Relaxed crystal structures

V4CrRh (P63/mmc), relaxed in r2SCAN:
{"group": "P6_3/mmc", "cell": {"a": 4.386, "c": 9.468}, "sites": [["V", "4e", 0, 0, 0.1206], ["V", "4f", "1/3", "2/3", 0.021], ["Cr", "2c", "1/3", "2/3", 0.25], ["Rh", "2d", "1/3", "2/3", 0.75]]}

V4CrRh (P3m1), relaxed in r2SCAN:
{"group": "P3m1", "cell": {"a": 4.197, "c": 5.127}, "sites": [["Rh", "1a", 0, 0, 0], ["V", "1b", "1/3", "2/3", 0.1737], ["Cr", "1c", "2/3", "1/3", 0.3345], ["V", "1a", 0, 0, 0.4975], ["V", "1b", "1/3", "2/3", 0.6636], ["V", "1c", "2/3", "1/3", 0.8248]]}

V4CrRh (P42/mmc), relaxed in r2SCAN:
{"group": "P4_2/mmc", "cell": {"a": 4.717, "c": 14.226}, "sites": [["Cr", "2c", 0, 0.5, 0], ["Rh", "4i", 0, 0.5, 0.3341], ["Cr", "2e", 0, 0, 0.25], ["V", "4g", 0, 0, 0.0845], ["V", "4k", 0.2536, 0.5, 0.5], ["V", "8p", 0.5, 0.2489, 0.334]]}

V4CrRh (Cm), relaxed in r2SCAN:
{"group": "Cm", "cell": {"a": 8.959, "b": 4.172, "c": 5.108, "beta": 124.77}, "sites": [["Rh", "2a", 0, 0, 0], ["Cr", "2a", 0.3409, 0, 0.5035], ["V", "2a", 0.6673, 0, -0.0025], ["V", "2a", 0.3315, 0, 0.001], ["V", "2a", 0.002, 0, 0.5009], ["V", "2a", 0.6709, 0, 0.5034]]}

V4CrRh (Cmmm), relaxed in r2SCAN:
{"group": "Cmmm", "cell": {"a": 8.96, "b": 4.166, "c": 4.171}, "sites": [["Rh", "2a", 0, 0, 0], ["Cr", "2c", 0.5, 0, 0.5], ["V", "4g", 0.3338, 0, 0], ["V", "4h", 0.1682, 0, 0.5]]}

V4CrRh (Pmma), relaxed in r2SCAN:
{"group": "Pmma", "cell": {"a": 4.196, "b": 4.203, "c": 53.784}, "sites": [["V", "2e", 0.25, 0, 0.0141], ["V", "2f", 0.75, 0.5, 0.0136], ["Rh", "2e", 0.75, 0, 0.0416], ["V", "2f", 0.25, 0.5, 0.0416], ["V", "2e", 0.25, 0, 0.0697], ["V", "2f", 0.75, 0.5, 0.0693], ["V", "2e", 0.75, 0, 0.0974], ["Rh", "2f", 0.25, 0.5, 0.0974], ["V", "2e", 0.25, 0, 0.1254], ["V", "2f", 0.75, 0.5, 0.1248], ["V", "2e", 0.75, 0, 0.1525], ["V", "2f", 0.25, 0.5, 0.1531], ["V", "2e", 0.25, 0, 0.1805], ["Rh", "2f", 0.75, 0.5, 0.1805], ["V", "2e", 0.75, 0, 0.2083], ["V", "2f", 0.25, 0.5, 0.2087], ["Rh", "2e", 0.25, 0, 0.2364], ["V", "2f", 0.75, 0.5, 0.2365], ["V", "2e", 0.75, 0, 0.2638], ["V", "2f", 0.25, 0.5, 0.2644], ["V", "2e", 0.25, 0, 0.2921], ["V", "2f", 0.75, 0.5, 0.2916], ["Rh", "2e", 0.75, 0, 0.3195], ["V", "2f", 0.25, 0.5, 0.3196], ["V", "2e", 0.25, 0, 0.3477], ["V", "2f", 0.75, 0.5, 0.3475], ["V", "2e", 0.75, 0, 0.3753], ["Rh", "2f", 0.25, 0.5, 0.3755], ["V", "2e", 0.25, 0, 0.4036], ["V", "2f", 0.75, 0.5, 0.4036], ["Cr", "2e", 0.75, 0, 0.4311], ["Cr", "2f", 0.25, 0.5, 0.4315], ["Cr", "2e", 0.25, 0, 0.4587], ["Cr", "2f", 0.75, 0.5, 0.4587], ["Cr", "2e", 0.75, 0, 0.4862], ["Cr", "2f", 0.25, 0.5, 0.4862]]}

V4Rh (Cmcm), no spin, relaxed in r2SCAN:
{"group": "Cmcm", "cell": {"a": 4.208, "b": 14.946, "c": 4.194}, "sites": [["V", "4c", 0, 0.0508, 0.25], ["V", "4c", 0, 0.2508, 0.25], ["V", "4c", 0, 0.4512, 0.25], ["V", "4c", 0, 0.6495, 0.25], ["Rh", "4c", 0, 0.8505, 0.25]]}

V4CrRh (P-3m1), relaxed in r2SCAN:
{"group": "P-3m1", "cell": {"a": 4.196, "c": 67.403}, "sites": [["Rh", "1a", 0, 0, 0], ["V", "2d", "1/3", "2/3", 0.0136], ["V", "2d", "2/3", "1/3", 0.0258], ["V", "2c", 0, 0, 0.0383], ["V", "2d", "1/3", "2/3", 0.0506], ["Rh", "2d", "2/3", "1/3", 0.0642], ["V", "2c", 0, 0, 0.0777], ["V", "2d", "1/3", "2/3", 0.09], ["V", "2d", "2/3", "1/3", 0.1025], ["V", "2c", 0, 0, 0.1147], ["Rh", "2d", "1/3", "2/3", 0.1283], ["V", "2d", "2/3", "1/3", 0.1418], ["V", "2c", 0, 0, 0.1541], ["V", "2d", "1/3", "2/3", 0.1666], ["V", "2d", "2/3", "1/3", 0.1788], ["Rh", "2c", 0, 0, 0.1924], ["V", "2d", "1/3", "2/3", 0.2059], ["V", "2d", "2/3", "1/3", 0.2183], ["V", "2c", 0, 0, 0.2308], ["V", "2d", "1/3", "2/3", 0.243], ["Rh", "2d", "2/3", "1/3", 0.2566], ["V", "2c", 0, 0, 0.2701], ["V", "2d", "1/3", "2/3", 0.2826], ["V", "2d", "2/3", "1/3", 0.2949], ["V", "2c", 0, 0, 0.3076], ["Rh", "2d", "1/3", "2/3", 0.3207], ["V", "2d", "2/3", "1/3", 0.3341], ["V", "2c", 0, 0, 0.3465], ["V", "2d", "1/3", "2/3", 0.3594], ["Rh", "2d", "2/3", "1/3", 0.3724], ["V", "2c", 0, 0, 0.3857], ["V", "2d", "1/3", "2/3", 0.3981], ["V", "2d", "2/3", "1/3", 0.411], ["Cr", "2c", 0, 0, 0.4241], ["Cr", "2d", "1/3", "2/3", 0.4368], ["Cr", "2d", "2/3", "1/3", 0.4495], ["Cr", "2c", 0, 0, 0.462], ["Cr", "2d", "1/3", "2/3", 0.4747], ["Cr", "2d", "2/3", "1/3", 0.4873], ["Cr", "1b", 0, 0, 0.5]]}

V4CrRh (P-4m2), relaxed in r2SCAN:
{"group": "P-4m2", "cell": {"a": 4.729, "c": 14.161}, "sites": [["V", "2g", 0, 0.5, 0.0794], ["Rh", "2g", 0, 0.5, 0.7505], ["Rh", "2g", 0, 0.5, 0.4161], ["V", "1a", 0, 0, 0], ["V", "2e", 0, 0, 0.166], ["V", "2e", 0, 0, 0.3342], ["V", "1d", 0, 0, 0.5], ["Cr", "4k", 0.2531, 0.5, 0.9175], ["V", "4k", 0.2478, 0.5, 0.2451], ["V", "4k", 0.2497, 0.5, 0.5842]]}

V4CrRh (P4/nmm), relaxed in r2SCAN:
{"group": "P4/nmm", "origin": 1, "cell": {"a": 4.201, "c": 8.933}, "sites": [["Cr", "2c", 0, 0.5, -0.0025], ["V", "4f", 0, 0, 0.1617], ["Rh", "2c", 0, 0.5, 0.3318], ["V", "2c", 0, 0.5, 0.6657], ["V", "2b", 0, 0, 0.5]]}

V4CrRh (Cmmm), relaxed in r2SCAN:
{"group": "Cmmm", "cell": {"a": 5.908, "b": 17.763, "c": 5.938}, "sites": [["V", "4i", 0, 0.2477, 0], ["V", "4j", 0, 0.4156, 0.5], ["V", "8o", 0.2553, 0, 0.2428], ["V", "16r", 0.247, 0.3348, 0.2394], ["Cr", "4i", 0, 0.0817, 0], ["Cr", "4i", 0, 0.4165, 0], ["Rh", "4j", 0, 0.0829, 0.5], ["Rh", "4j", 0, 0.249, 0.5]]}
